Relaxed crystal structures

Hf2Co2SbAs (P-4m2), relaxed in r2SCAN:
{"group": "P-4m2", "cell": {"a": 4.176, "c": 5.907}, "sites": [["As", "1a", 0, 0, 0], ["Sb", "1c", 0.5, 0.5, 0.5], ["Hf", "1b", 0.5, 0.5, 0], ["Hf", "1d", 0, 0, 0.5], ["Co", "2g", 0, 0.5, 0.2432]]}
